Relaxed structures: MgH4O2At2

One point defect at a time was put into MgH4O2At2: O vacancy; At vacancy. The perfect cell has 36 atoms. Its lattice was held, and the atoms relaxed.

MgH4O2At2 (C2/m), relaxed in HSE06 (VASP):
{"group": "C2/m", "cell": {"a": 8.87, "b": 9.474, "c": 4.381, "beta": 104.63}, "sites": [["At", "4i", 0.2496, 0, 0.6103], ["H", "8j", 0.076, 0.2735, 0.1379], ["Mg", "2a", 0, 0, 0], ["O", "4g", 0, 0.2126, 0]]}

A neutral O vacancy in MgH4O2At2 (C2/m), 36-atom cell, relaxed in HSE06 (VASP):
35
Lattice="-2.0256 0 8.5237 7.8552 0 4.0668 1.0128 9.4744 -4.2619" pbc="T T T"
At 2.576 9.441 -1.732
H 3.908 7.378 -0.678
Mg 4.434 4.794 -0.098
O 4.434 6.799 -0.098
O -0.022 7.528 0.095
H 4.96 7.378 0.483
H 0.525 2.65 0.626
H 0.519 6.965 0.672
At 6.292 9.441 1.537
At 1.86 4.787 1.662
At 5.951 4.819 2.525
H 7.307 2.665 3.548
H 2.886 1.937 3.592
H 7.283 6.947 3.611
H 3.178 6.851 3.876
O 7.842 2.085 4.114
O -1 2.085 4.214
O 3.421 2.52 4.164
Mg 3.421 4.5 4.164
H 3.665 6.851 4.453
H 3.956 1.937 4.737
H -0.441 6.947 4.718
H -0.464 2.665 4.781
At 0.891 4.819 5.804
At 4.982 4.787 6.666
At 0.605 0.103 6.803
H 6.317 2.65 7.703
H 6.323 6.965 7.656
H 1.869 2.207 7.858
O 6.864 7.528 8.234
Mg -1.977 0.073 8.443
Mg 6.794 0.073 8.41
O 2.408 2.788 8.426
H 2.947 2.207 8.994
At 4.211 0.103 10.05

A neutral O vacancy in MgH4O2At2 (C2/m), 36-atom cell, relaxed in PBEsol (VASP):
35
Lattice="-1.8113 0 8.4543 7.6243 0 4.1771 0.9057 9.2331 -4.2272" pbc="T T T"
At 2.522 9.212 -1.745
H 3.735 7.264 -0.621
Mg 4.265 4.673 -0.025
O 4.265 6.669 -0.025
O -0.005 7.296 0.086
H 0.52 2.656 0.619
H 4.795 7.264 0.571
H 0.529 6.714 0.683
At 1.73 4.674 1.739
At 6.008 9.212 1.695
At 5.862 4.714 2.54
H 2.826 1.848 3.608
H 7.073 2.669 3.614
H 7.071 6.707 3.686
H 3.103 6.687 3.911
O -0.891 2.076 4.206
O 7.61 2.076 4.198
O 3.359 2.445 4.202
Mg 3.359 4.415 4.202
H 3.616 6.687 4.494
H -0.352 6.707 4.718
H 3.893 1.848 4.796
H -0.354 2.669 4.79
At 0.856 4.714 5.865
At 0.792 0.064 6.741
At 4.989 4.674 6.666
H 6.19 6.714 7.722
H 1.918 2.079 7.84
H 6.198 2.656 7.785
O 6.724 7.296 8.319
Mg -1.79 0.072 8.363
O 2.454 2.676 8.429
Mg 6.698 0.072 8.496
H 2.99 2.079 9.019
At 4.116 0.064 10.118

A neutral O vacancy in MgH4O2At2 (C2/m), 36-atom cell, relaxed in r2SCAN (VASP):
35
Lattice="-1.8629 0 8.5117 7.7443 0 4.1847 0.9314 9.3691 -4.2559" pbc="T T T"
At 2.561 9.349 -1.762
H 3.816 7.32 -0.623
Mg 4.338 4.74 -0.036
O 4.338 6.737 -0.036
O -0.01 7.426 0.085
H 0.514 2.637 0.625
H 4.859 7.32 0.552
H 0.523 6.858 0.673
At 1.777 4.734 1.747
At 6.115 9.349 1.691
At 5.933 4.772 2.541
H 2.879 1.925 3.637
H 7.199 2.65 3.645
H 7.193 6.844 3.705
H 3.162 6.786 3.934
O -0.915 2.068 4.219
O 7.728 2.068 4.221
O 3.406 2.511 4.22
Mg 3.406 4.483 4.22
H 3.651 6.786 4.507
H -0.38 6.844 4.736
H 3.934 1.925 4.804
H -0.386 2.65 4.796
At 0.88 4.772 5.899
At 5.036 4.734 6.694
At 0.754 0.079 6.77
H 6.299 2.637 7.816
H 6.29 6.858 7.768
H 1.944 2.158 7.897
Mg -1.833 0.065 8.433
O 6.822 7.426 8.355
Mg 6.783 0.065 8.52
O 2.475 2.742 8.476
H 3.006 2.158 9.055
At 4.196 0.079 10.183

A neutral At vacancy in MgH4O2At2 (C2/m), 36-atom cell, spin-polarized, relaxed in HSE06 (VASP):
35
Lattice="-2.0256 0 8.5237 7.8552 0 4.0668 1.0128 9.4744 -4.2619" pbc="T T T"
H 3.868 7.293 -0.768
O 4.411 6.774 -0.16
O 0.032 7.524 -0.045
O 0.052 1.946 0.104
H 4.898 7.39 0.417
Mg 0.312 0 0.618
H 0.537 2.664 0.55
H 0.552 6.956 0.551
At 1.84 4.749 1.578
At 6.051 4.725 2.433
H 7.382 6.937 3.431
H 2.855 2.181 3.494
H 7.296 2.354 3.535
H 2.886 7.306 3.529
O 3.398 2.701 4.102
Mg 3.465 4.734 4.137
O 3.421 6.75 4.123
O -0.981 1.951 4.217
O -0.961 7.528 4.365
H 3.885 2.085 4.679
H 3.939 7.35 4.69
H -0.461 2.518 4.813
H -0.476 6.81 4.812
At 0.827 4.726 5.84
At 5.198 0 5.856
At 0.613 0 6.726
At 5.038 4.749 6.694
H 6.369 2.537 7.692
H 1.874 2.169 7.791
H 6.283 7.121 7.797
O 2.408 2.725 8.385
Mg 2.452 4.741 8.399
Mg 6.476 0 8.578
H 2.926 2.125 8.951
At 4.062 0 10.164

A neutral At vacancy in MgH4O2At2 (C2/m), 36-atom cell, spin-polarized, relaxed in PBEsol (VASP):
35
Lattice="-1.8113 0 8.4543 7.6243 0 4.1771 0.9057 9.2331 -4.2272" pbc="T T T"
H 3.619 7.157 -0.7
O 0.175 7.285 -0.151
O 4.204 6.649 -0.097
Mg 4.271 4.628 -0.002
O 0.001 2.009 0.086
Mg 0.062 0 0.192
H 0.649 6.7 0.5
H 4.686 7.3 0.481
H 0.541 2.618 0.656
At 1.69 4.666 1.716
At 5.925 4.646 2.507
H 2.714 2.076 3.527
H 7.245 6.683 3.46
H 7.091 2.586 3.656
H 2.804 7.203 3.656
O -0.73 1.948 4.076
O 3.298 2.584 4.13
Mg 3.365 4.605 4.225
O 3.335 6.612 4.251
O -0.905 7.224 4.313
H 3.78 1.933 4.708
H -0.257 2.533 4.727
H 3.885 7.205 4.826
H -0.365 6.615 4.883
At 4.984 0 5.915
At 0.784 4.568 5.943
At 0.744 0 6.729
At 5.019 4.587 6.734
H 6.339 2.55 7.687
H 1.899 2.03 7.883
H 6.185 6.647 7.883
Mg 6.545 0 8.501
O 2.43 2.621 8.478
H 2.979 2.028 9.053
At 4.129 0 10.216

A neutral At vacancy in MgH4O2At2 (C2/m), 36-atom cell, spin-polarized, relaxed in r2SCAN (VASP):
35
Lattice="-1.8629 0 8.5117 7.7443 0 4.1847 0.9314 9.3691 -4.2559" pbc="T T T"
H 3.78 7.246 -0.718
O 4.316 6.718 -0.107
O 0.039 7.429 -0.046
O 0.054 1.921 0.101
H 4.792 7.334 0.485
H 0.521 2.655 0.551
H 0.548 6.856 0.56
Mg 0.344 0 0.658
At 1.762 4.699 1.669
At 6.02 4.673 2.457
H 2.848 2.123 3.538
H 7.295 6.84 3.53
H 7.189 2.319 3.637
H 2.882 7.242 3.572
O 3.385 2.651 4.149
O -0.893 1.94 4.21
Mg 3.45 4.676 4.193
O 3.402 6.682 4.18
O -0.877 7.448 4.357
H 3.861 2.035 4.741
H -0.383 2.514 4.816
H -0.411 6.714 4.807
H 3.914 7.289 4.752
At 0.83 4.67 5.925
At 5.126 0 5.993
At 0.749 0 6.693
At 5.089 4.696 6.713
H 1.951 2.127 7.828
H 6.364 2.529 7.786
H 6.257 7.05 7.893
O 2.471 2.687 8.436
Mg 2.519 4.693 8.449
Mg 6.452 0 8.694
H 2.983 2.08 9.008
At 4.032 0 10.3
